Relaxed structures from a DFT study of Zr(NMe2)4 adsorbed on hydroxylated monoclinic HfO2(-111), with 2.3 terminal OH, 2.3 bridging OH and 2.3 H2O per nm²

They can include metastable forms and reference structures, such as a clean host or a free molecule. Learned potentials proposed many of the starting structures, and made any amorphous part.

A slab (C8H48Hf36N4O84Zr), relaxed in r2SCAN+rVV10 with the first 54 atoms held:
181
Lattice="11.8704 0 0 -4.9449 11.0328 0 0 0 35" pbc="T T F"
H 5.781 0.335 5.001
H 0.175 4.016 5.002
H 6.436 7.677 5
H 2.74 1.61 5.149
H 3.403 8.965 5.148
O 3.085 2.509 5.249
H 2.27 3.106 5.204
H 9.008 5.277 5.155
H 8.532 6.772 5.204
O 3.746 9.864 5.249
H 2.93 10.46 5.204
O -2.521 6.178 5.25
O 6.57 0.337 5.549
O 7.226 7.679 5.548
O 0.965 4.016 5.55
H 7.351 2.435 5.778
H 1.745 6.111 5.779
H -3.86 9.795 5.774
O 7.866 3.129 6.224
O 2.26 6.805 6.224
O -3.345 10.486 6.223
O 10.631 0.476 6.784
O 5.026 4.154 6.785
O -0.58 7.831 6.784
O 4.208 0.469 6.934
O -1.397 4.146 6.936
O 4.867 7.824 6.936
Hf 9.511 2.274 7.338
Hf 3.906 5.952 7.338
Hf -1.699 9.63 7.337
Hf 3.778 2.548 7.42
Hf -1.828 6.225 7.42
Hf 4.438 9.903 7.42
O 8.237 0.675 7.487
O 2.632 4.353 7.487
O -2.974 8.031 7.483
Hf 6.253 0.118 7.598
O 1.75 1.951 7.561
Hf 0.649 3.796 7.598
O 8.016 5.628 7.565
Hf 6.913 7.473 7.598
O 2.41 9.307 7.561
Hf 0.501 0.396 7.899
Hf 6.766 4.074 7.9
Hf 1.161 7.751 7.899
O 5.815 2.093 8.199
O 0.21 5.771 8.199
O 6.476 9.449 8.198
O -0.583 2.231 8.48
O 5.682 5.909 8.48
O 0.077 9.586 8.479
O 8.479 3.11 8.806
O 2.873 6.789 8.806
O -2.731 10.466 8.805
O -1.868 6.509 9.447
O 3.744 2.856 9.459
O 4.399 10.205 9.462
O 6.626 0.18 9.839
O 1.004 3.828 9.849
O 7.28 7.512 9.838
O 0.205 0.305 10.026
O 6.47 3.957 10.024
O 0.863 7.651 10.018
Hf -0.138 5.663 10.348
Hf 5.466 1.994 10.354
Hf 6.12 9.354 10.36
O 4.199 0.419 10.55
O -1.397 4.084 10.648
Hf 6 5.96 10.602
O 4.864 7.768 10.589
Hf 0.394 9.659 10.604
Hf -0.28 2.298 10.693
O 9.633 1.678 10.806
Hf 8.52 3.466 10.823
O 4.044 5.35 10.815
Hf 2.903 7.165 10.804
O -1.555 9.048 10.825
Hf -2.701 10.864 10.802
Hf 8.396 0.097 11.048
Hf 2.781 3.774 11.034
Hf -2.811 7.464 11.008
O 1.752 1.824 11.408
O 8.055 5.452 11.391
O 2.428 9.172 11.379
O -3.97 9.316 11.548
O 7.227 1.944 11.618
O 1.624 5.607 11.556
O -1.084 6.598 11.904
O 5.185 10.292 11.945
O 4.496 2.865 11.953
O 6.027 6.325 12.591
O 0.447 10.13 12.6
O -0.327 2.548 12.746
O 3.231 7.21 12.904
O -2.368 10.92 12.926
O 8.884 3.477 13.054
O -3.167 7.38 13.11
O 8.075 0.035 13.195
O 2.429 3.691 13.185
Hf 1.457 1.7 13.531
Hf 7.735 5.39 13.487
Hf 2.128 9.074 13.496
O 0.883 7.508 13.695
Hf -3.598 9.321 13.747
Hf 7.611 1.98 13.813
O 6.481 3.83 13.758
Hf 1.995 5.665 13.775
O 6.287 8.736 13.804
Hf -1.128 6.954 13.909
O 0.264 0.104 13.976
Hf 4.463 3.241 13.959
O 0.01 5.107 13.992
Hf 4.995 7.185 14.047
Hf 5.163 10.525 14.004
O 5.668 1.448 14.115
Hf -0.59 10.869 14.108
Hf -1.279 3.596 14.357
O 4.033 5.314 14.433
O -1.558 9.012 14.425
O -2.38 5.418 14.515
O 3.243 1.635 14.627
O 3.868 8.951 14.563
O 9.547 1.453 14.838
O 1.047 9.931 15.147
O 0.517 2.682 15.184
O 6.638 6.332 15.154
H 7.177 7.052 15.552
H 1.047 3.316 15.685
O 1.753 5.71 15.842
O -3.87 8.724 15.752
H 1.69 10.38 15.829
O 7.336 2.33 15.978
H 6.699 1.614 16.12
H 5.117 4.586 16.084
H 0.454 6.594 16.14
O -0.387 7.154 16.075
H -0.067 8.072 16.053
H 6.682 9.51 16.082
O 5.791 9.977 16.073
H 6.02 3.318 16.189
O 5.073 3.619 16.152
H -3.069 8.718 16.282
H 2.544 5.747 16.384
H 8.076 4.618 16.497
N 9.985 3.661 16.625
H -2.451 5.709 16.836
H 5.767 10.626 16.848
H 0.615 1.165 16.958
C 9.021 4.71 17.028
Zr 9.073 1.582 17.134
H 3.957 9.289 17.106
N 2.557 10.884 17.143
H 2.271 8.783 17.219
H -0.24 4.836 17.307
H 0.01 3.092 17.435
C -0.729 3.88 17.524
C 2.998 9.544 17.549
H 5.765 1.025 17.598
H 0.611 10.318 17.77
C 6.277 0.107 17.906
C 0.342 0.727 17.918
H -4.149 10.758 17.973
N 10.762 0.649 18.058
H 8.817 4.623 18.098
H 6.412 2.95 18.246
H -1.056 3.917 18.569
H 3.068 9.448 18.643
H 0.784 1.327 18.725
N 8.335 2.376 18.916
H 6.47 0.198 18.984
C 7.042 2.998 19.13
H 5.753 9.807 19.058
C 5.494 10.862 19.227
H 7.149 4.06 19.401
H 4.429 10.915 19.464
H 10.147 2.216 19.991
H 6.5 2.514 19.956
H 10.994 0.171 20.109
C 9.129 2.578 20.116
H 9.184 3.646 20.377
H 8.682 2.065 20.982

A slab (C8H48Hf36N4O84Zr), relaxed in r2SCAN+rVV10 with the first 54 atoms held:
181
Lattice="11.8704 0 0 -4.9449 11.0328 0 0 0 35" pbc="T T F"
H 5.781 0.335 5.001
H 0.175 4.016 5.002
H 6.436 7.677 5
H 2.74 1.61 5.149
H 3.403 8.965 5.148
O 3.085 2.509 5.249
H 2.27 3.106 5.204
H 9.008 5.277 5.155
H 8.532 6.772 5.204
O 3.746 9.864 5.249
H 2.93 10.46 5.204
O -2.521 6.178 5.25
O 6.57 0.337 5.549
O 7.226 7.679 5.548
O 0.965 4.016 5.55
H 7.351 2.435 5.778
H 1.745 6.111 5.779
H -3.86 9.795 5.774
O 7.866 3.129 6.224
O 2.26 6.805 6.224
O -3.345 10.486 6.223
O 10.631 0.476 6.784
O 5.026 4.154 6.785
O -0.58 7.831 6.784
O 4.208 0.469 6.934
O -1.397 4.146 6.936
O 4.867 7.824 6.936
Hf 9.511 2.274 7.338
Hf 3.906 5.952 7.338
Hf -1.699 9.63 7.337
Hf 3.778 2.548 7.42
Hf -1.828 6.225 7.42
Hf 4.438 9.903 7.42
O 8.237 0.675 7.487
O 2.632 4.353 7.487
O -2.974 8.031 7.483
Hf 6.253 0.118 7.598
O 1.75 1.951 7.561
Hf 0.649 3.796 7.598
O 8.016 5.628 7.565
Hf 6.913 7.473 7.598
O 2.41 9.307 7.561
Hf 0.501 0.396 7.899
Hf 6.766 4.074 7.9
Hf 1.161 7.751 7.899
O 5.815 2.093 8.199
O 0.21 5.771 8.199
O 6.476 9.449 8.198
O -0.583 2.231 8.48
O 5.682 5.909 8.48
O 0.077 9.586 8.479
O 8.479 3.11 8.806
O 2.873 6.789 8.806
O -2.731 10.466 8.805
O 3.741 2.852 9.456
O -1.861 6.526 9.463
O 4.401 10.207 9.452
O 6.619 0.168 9.832
O 7.284 7.512 9.843
O 1.013 3.856 9.855
O 0.202 0.297 10.026
O 6.468 3.97 10.022
O 0.865 7.643 10.024
Hf 5.467 1.993 10.352
Hf -0.151 5.674 10.366
Hf 6.129 9.354 10.354
O 4.203 0.416 10.583
O -1.405 4.087 10.585
Hf 5.996 5.972 10.618
O 4.866 7.771 10.584
Hf 0.394 9.649 10.612
Hf -0.273 2.309 10.667
O 9.65 1.683 10.833
Hf 8.518 3.483 10.822
O 4.031 5.367 10.812
Hf 2.912 7.178 10.798
O -1.557 9.029 10.825
Hf -2.702 10.843 10.801
Hf 8.394 0.102 11.024
Hf 2.79 3.775 11.03
Hf -2.808 7.448 11.046
O 1.769 1.809 11.375
O 8.028 5.478 11.394
O 2.433 9.169 11.375
O 7.233 1.942 11.572
O 1.629 5.628 11.608
O -3.975 9.294 11.559
O 4.515 2.927 11.93
O 5.165 10.266 11.927
O -1.098 6.536 11.967
O 5.995 6.317 12.636
O 0.421 10.034 12.61
O -0.24 2.704 12.689
O 3.249 7.249 12.926
O -2.366 10.9 12.924
O 8.848 3.539 12.974
O 8.034 0 13.164
O 2.428 3.675 13.179
O -3.176 7.375 13.173
Hf 1.474 1.695 13.491
Hf 7.741 5.379 13.496
Hf 2.148 9.083 13.501
Hf 2.017 5.672 13.726
O 0.859 7.529 13.728
O 0.229 0.121 13.796
Hf 7.61 1.966 13.783
Hf -3.622 9.324 13.768
O 5.61 1.416 13.877
O 6.511 3.816 13.894
O 6.265 8.749 13.896
Hf 4.472 3.211 13.955
Hf -1.116 6.949 14.019
Hf 5.129 10.585 13.955
Hf 4.979 7.184 14.118
Hf -0.607 10.868 14.084
O 0.135 5.089 14.232
Hf -1.28 3.537 14.299
O 4.006 5.253 14.448
O 9.631 1.601 14.469
O -2.369 5.351 14.521
O -1.58 8.996 14.484
O 3.221 1.627 14.633
O 3.886 9.004 14.619
O 0.446 2.488 15.195
O 6.655 6.337 15.207
O 1.056 10.014 15.172
H 7.157 7.077 15.594
H 1.571 10.732 15.59
H 1.008 3.05 15.734
O 7.227 1.597 15.826
O 2.144 6.608 15.769
H 1.371 7.2 15.761
O -3.95 9.058 15.823
H 6.649 9.946 16.146
O 5.854 10.578 16.122
H 11.196 0.425 16.195
H 5.961 2.564 16.176
O 5.177 3.203 16.162
H 5.573 4.084 16.236
O -0.695 6.86 16.175
H 7.997 1.564 16.4
H -3.156 9.133 16.36
H 8.082 3.823 16.519
H -0.805 7.752 16.524
H 1.927 6.031 16.613
N -1.641 3.813 16.719
H 8.816 5.398 16.705
H 9.821 1.729 16.831
H 3.052 4.167 16.875
C 8.892 4.359 17.031
C 10.339 2.509 17.398
H 1.64 3.228 17.409
H -0.487 2.198 17.485
H -2.925 7.458 17.559
C 2.312 4.052 17.678
N 1.577 5.288 17.931
Zr -0.547 5.408 17.904
H 8.679 4.291 18.11
H -2.225 8.905 18.317
H 9.923 2.547 18.409
H 3.321 6.391 18.43
C -2.484 7.841 18.48
H 2.856 3.715 18.568
C 2.322 6.168 18.83
N -1.34 7.061 18.875
H 1.801 7.121 18.946
H -3.273 7.834 19.25
H 0.941 3.163 19.571
N -0.791 4.36 19.704
H 2.445 5.716 19.823
H -0.432 8.515 20.117
C 0.074 3.316 20.212
C -0.835 7.492 20.163
H -0.449 2.349 20.293
H 9.294 5.316 20.264
H -0.04 6.828 20.509
H 9.346 3.583 20.641
C -1.924 4.507 20.594
H -1.624 7.49 20.93
H 0.443 3.558 21.221
H -1.603 4.724 21.625

A slab (C8H48Hf36N4O84Zr), relaxed in r2SCAN+rVV10 with the first 54 atoms held:
181
Lattice="11.8704 0 0 -4.9449 11.0328 0 0 0 35" pbc="T T F"
H 5.781 0.335 5.001
H 0.175 4.016 5.002
H 6.436 7.677 5
H 2.74 1.61 5.149
H 3.403 8.965 5.148
O 3.085 2.509 5.249
H 2.27 3.106 5.204
H 9.008 5.277 5.155
H 8.532 6.772 5.204
O 3.746 9.864 5.249
H 2.93 10.46 5.204
O -2.521 6.178 5.25
O 6.57 0.337 5.549
O 7.226 7.679 5.548
O 0.965 4.016 5.55
H 7.351 2.435 5.778
H 1.745 6.111 5.779
H -3.86 9.795 5.774
O 7.866 3.129 6.224
O 2.26 6.805 6.224
O -3.345 10.486 6.223
O 10.631 0.476 6.784
O 5.026 4.154 6.785
O -0.58 7.831 6.784
O 4.208 0.469 6.934
O -1.397 4.146 6.936
O 4.867 7.824 6.936
Hf 9.511 2.274 7.338
Hf 3.906 5.952 7.338
Hf -1.699 9.63 7.337
Hf 3.778 2.548 7.42
Hf -1.828 6.225 7.42
Hf 4.438 9.903 7.42
O 8.237 0.675 7.487
O 2.632 4.353 7.487
O -2.974 8.031 7.483
Hf 6.253 0.118 7.598
O 1.75 1.951 7.561
Hf 0.649 3.796 7.598
O 8.016 5.628 7.565
Hf 6.913 7.473 7.598
O 2.41 9.307 7.561
Hf 0.501 0.396 7.899
Hf 6.766 4.074 7.9
Hf 1.161 7.751 7.899
O 5.815 2.093 8.199
O 0.21 5.771 8.199
O 6.476 9.449 8.198
O -0.583 2.231 8.48
O 5.682 5.909 8.48
O 0.077 9.586 8.479
O 8.479 3.11 8.806
O 2.873 6.789 8.806
O -2.731 10.466 8.805
O 3.736 2.85 9.459
O -1.864 6.515 9.454
O 4.399 10.205 9.462
O 6.62 0.166 9.839
O 1.008 3.84 9.844
O 7.281 7.513 9.84
O 0.205 0.3 10.027
O 6.468 3.965 10.02
O 0.864 7.646 10.021
Hf 5.463 1.997 10.357
Hf -0.136 5.664 10.352
Hf 6.118 9.354 10.363
O 4.202 0.418 10.591
O -1.398 4.086 10.616
Hf 6 5.964 10.61
O 4.868 7.77 10.605
Hf 0.396 9.648 10.61
Hf -0.274 2.304 10.67
O 9.646 1.679 10.822
Hf 8.518 3.475 10.82
O 4.037 5.363 10.803
Hf 2.904 7.163 10.805
O -1.564 9.036 10.816
Hf -2.703 10.852 10.797
Hf 8.393 0.1 11.043
Hf 2.783 3.784 11.039
Hf -2.814 7.45 11.02
O 1.759 1.819 11.396
O 8.04 5.463 11.391
O 2.44 9.162 11.386
O 7.236 1.941 11.58
O 1.626 5.614 11.574
O -3.976 9.3 11.562
O 4.509 2.938 11.931
O -1.09 6.569 11.932
O 5.182 10.292 11.95
O 6.014 6.295 12.618
O 0.426 10.025 12.605
O -0.277 2.637 12.711
O 3.24 7.219 12.931
O -2.388 10.91 12.915
O 8.858 3.523 13.003
O -3.17 7.357 13.136
O 2.423 3.685 13.201
O 3.097 11.026 13.187
Hf 1.46 1.695 13.513
Hf 7.742 5.372 13.508
Hf 2.144 9.061 13.504
O 0.872 7.515 13.714
O 5.599 1.414 13.847
Hf 7.6 1.95 13.808
Hf 2.003 5.671 13.798
Hf -3.617 9.305 13.751
O 0.256 0.108 13.931
O 6.513 3.805 13.897
Hf -1.122 6.927 13.938
O 6.269 8.74 13.852
Hf 4.468 3.22 13.957
Hf 5.143 10.566 13.994
O 0.04 5.098 14.089
Hf 4.997 7.165 14.085
Hf -0.623 10.877 14.055
Hf -1.306 3.516 14.3
O -1.586 9.003 14.437
O 4.052 5.271 14.454
O 3.22 1.626 14.631
O 9.635 1.565 14.563
O -2.381 5.377 14.58
O 3.878 8.969 14.624
O 0.475 2.594 15.22
O 6.658 6.33 15.183
O 1.011 10.007 15.185
H 7.19 7.074 15.548
H 1.024 3.273 15.627
H 1.516 10.746 15.579
O 7.175 1.615 15.814
O 1.886 6.006 15.845
O 7.955 8.724 15.774
H -0.181 8.221 16.04
O -0.378 7.273 16.117
H 6.586 9.534 16.079
O 5.843 10.21 16.136
H 5.933 2.567 16.163
O 5.14 3.204 16.164
H 5.53 4.088 16.231
H 0.527 6.837 16.176
H 2.697 5.903 16.348
H -3.105 8.701 16.291
H 7.891 1.482 16.46
H 0.08 4.948 16.529
H 6.303 10.936 16.632
H 8.115 3.996 16.673
N -1.664 3.717 16.753
H 9.033 5.493 16.825
H 1.72 1.566 16.873
C 8.991 4.45 17.143
H -3.07 10.881 17.226
C -0.463 4.394 17.29
C 1.548 0.814 17.638
H 2.52 10.313 17.647
H 0.271 3.663 17.685
H 4.258 10.073 17.774
N 0.15 0.765 18.023
Zr 10.357 1.987 18.029
H -0.71 5.069 18.113
N 8.546 0.996 18.238
H 8.85 4.441 18.237
C 3.411 10.582 18.231
H 6.46 1.309 18.269
H 2.187 1.03 18.506
H 7.411 2.723 18.7
H 7.006 9.775 18.674
C 7.363 1.636 18.798
C 6.852 10.793 19.058
H 3.262 10.197 19.25
H 5.824 10.839 19.442
H 0.817 2.607 19.789
H 7.24 1.389 19.862
N -1.275 2.871 19.87
H -4.346 10.949 19.911
C 0.052 3.047 20.431
H 8.597 3.324 20.361
H 0.295 4.113 20.559
C 9.604 3.438 20.758
H 9.781 4.513 20.921
H 0.133 2.575 21.421
H 9.628 2.955 21.746

A slab (C8H48Hf36N4O84Zr), relaxed in r2SCAN+rVV10 with the first 54 atoms held:
181
Lattice="11.8704 0 0 -4.9449 11.0328 0 0 0 35" pbc="T T F"
H 5.781 0.335 5.001
H 0.175 4.016 5.002
H 6.436 7.677 5
H 2.74 1.61 5.149
H 3.403 8.965 5.148
O 3.085 2.509 5.249
H 2.27 3.106 5.204
H 9.008 5.277 5.155
H 8.532 6.772 5.204
O 3.746 9.864 5.249
H 2.93 10.46 5.204
O -2.521 6.178 5.25
O 6.57 0.337 5.549
O 7.226 7.679 5.548
O 0.965 4.016 5.55
H 7.351 2.435 5.778
H 1.745 6.111 5.779
H -3.86 9.795 5.774
O 7.866 3.129 6.224
O 2.26 6.805 6.224
O -3.345 10.486 6.223
O 10.631 0.476 6.784
O 5.026 4.154 6.785
O -0.58 7.831 6.784
O 4.208 0.469 6.934
O -1.397 4.146 6.936
O 4.867 7.824 6.936
Hf 9.511 2.274 7.338
Hf 3.906 5.952 7.338
Hf -1.699 9.63 7.337
Hf 3.778 2.548 7.42
Hf -1.828 6.225 7.42
Hf 4.438 9.903 7.42
O 8.237 0.675 7.487
O 2.632 4.353 7.487
O -2.974 8.031 7.483
Hf 6.253 0.118 7.598
O 1.75 1.951 7.561
Hf 0.649 3.796 7.598
O 8.016 5.628 7.565
Hf 6.913 7.473 7.598
O 2.41 9.307 7.561
Hf 0.501 0.396 7.899
Hf 6.766 4.074 7.9
Hf 1.161 7.751 7.899
O 5.815 2.093 8.199
O 0.21 5.771 8.199
O 6.476 9.449 8.198
O -0.583 2.231 8.48
O 5.682 5.909 8.48
O 0.077 9.586 8.479
O 8.479 3.11 8.806
O 2.873 6.789 8.806
O -2.731 10.466 8.805
O 3.739 2.846 9.459
O -1.868 6.531 9.461
O 4.398 10.202 9.469
O 6.622 0.156 9.849
O 1.014 3.836 9.838
O 7.283 7.537 9.854
O 0.211 0.287 10.028
O 6.47 3.968 10.023
O 0.865 7.651 10.023
Hf 5.467 1.995 10.358
Hf -0.151 5.676 10.379
Hf 6.103 9.354 10.375
O 4.206 0.419 10.608
Hf -0.262 2.292 10.617
O -1.4 4.085 10.6
Hf 6.004 5.981 10.607
O 4.854 7.768 10.592
Hf 0.399 9.646 10.618
O 9.648 1.675 10.816
Hf 8.513 3.479 10.801
O 4.045 5.362 10.816
Hf 2.897 7.158 10.814
O -1.576 9.051 10.816
Hf -2.692 10.857 10.802
Hf 2.784 3.783 11.037
Hf 8.414 0.083 11.071
Hf -2.785 7.439 11.059
O 1.77 1.814 11.4
O 8.036 5.488 11.379
O 2.421 9.156 11.416
O 7.234 1.925 11.579
O 1.625 5.609 11.575
O -3.985 9.298 11.625
O 4.513 2.93 11.939
O -1.095 6.595 11.95
O 5.179 10.252 11.976
O -0.247 2.63 12.63
O 6.035 6.369 12.614
O 0.376 9.969 12.637
O 8.821 3.55 12.905
O 3.218 7.201 12.94
O -2.397 10.928 12.932
O 2.438 3.681 13.192
O -3.157 7.358 13.238
O 3.089 11.023 13.226
Hf 1.466 1.72 13.544
Hf 7.757 5.369 13.493
Hf 2.127 9.049 13.543
Hf -3.675 9.352 13.713
Hf 7.593 1.979 13.775
Hf 1.966 5.641 13.83
O 5.593 1.433 13.885
O 6.496 3.825 13.859
O -0.01 5.101 13.897
O 0.896 7.491 13.92
O 0.241 0.142 13.991
Hf 4.466 3.232 13.965
Hf -1.287 3.504 14.09
Hf -1.123 6.888 14.108
Hf 4.975 7.162 14.084
O 6.288 8.772 14.055
Hf 5.101 10.591 14.118
Hf -0.613 10.886 14.088
O 9.613 1.679 14.443
O 4.061 5.309 14.495
O 9.448 5.242 14.636
O 3.862 8.927 14.648
O -1.651 9.066 14.557
O 3.215 1.638 14.658
O 0.389 2.707 15.197
O 6.672 6.29 15.184
O 1.067 10.08 15.17
H 7.238 7.013 15.497
H 1.585 10.822 15.541
H 0.899 3.457 15.576
H -2.595 8.803 15.682
O 7.26 1.65 15.829
O 1.712 5.178 15.831
O -3.589 8.785 15.981
O -0.757 6.915 16.128
H 5.983 2.634 16.195
O 5.197 3.264 16.168
H 5.596 4.146 16.181
O 5.328 10.718 16.176
H 8.08 1.564 16.326
H 2.555 5.103 16.289
H 10.68 0.533 16.382
H 0.017 6.381 16.363
H -1.44 10.654 16.902
H 5.527 6.944 16.972
H 1.069 0.484 17.082
H 8.849 6.033 17.207
H -1.124 8.186 17.177
H 5.509 9.461 17.167
H 3.964 7.677 17.431
H 0.158 10.143 17.482
C 5.005 7.519 17.738
C -0.906 10.172 17.727
Zr -3.816 8.799 17.98
N -1.439 8.82 17.958
N 5.684 8.802 17.978
C 1.083 0.735 18.149
H 7.633 5.102 18.109
C 8.474 5.803 18.209
H 0.179 1.33 18.348
H 1.952 1.386 18.316
H -1.069 10.782 18.617
H 9.285 5.278 18.736
H 5.015 6.922 18.653
N 8.082 7.006 18.924
H 3.969 9.494 19.018
N -3.818 10.572 18.976
H 0.257 8.341 19.143
C 5.06 9.482 19.123
H -1.1 7.197 19.245
C -0.834 8.25 19.171
H 5.416 10.509 19.171
H -1.202 8.773 20.058
H 5.312 8.972 20.057
C 7.701 6.754 20.292
H 6.861 6.046 20.359
C -3.826 10.867 20.386
H 0.223 0.402 20.681
H 1.993 0.435 20.679
H 7.39 7.679 20.79
H 8.533 6.328 20.872
H -3.806 9.947 20.978
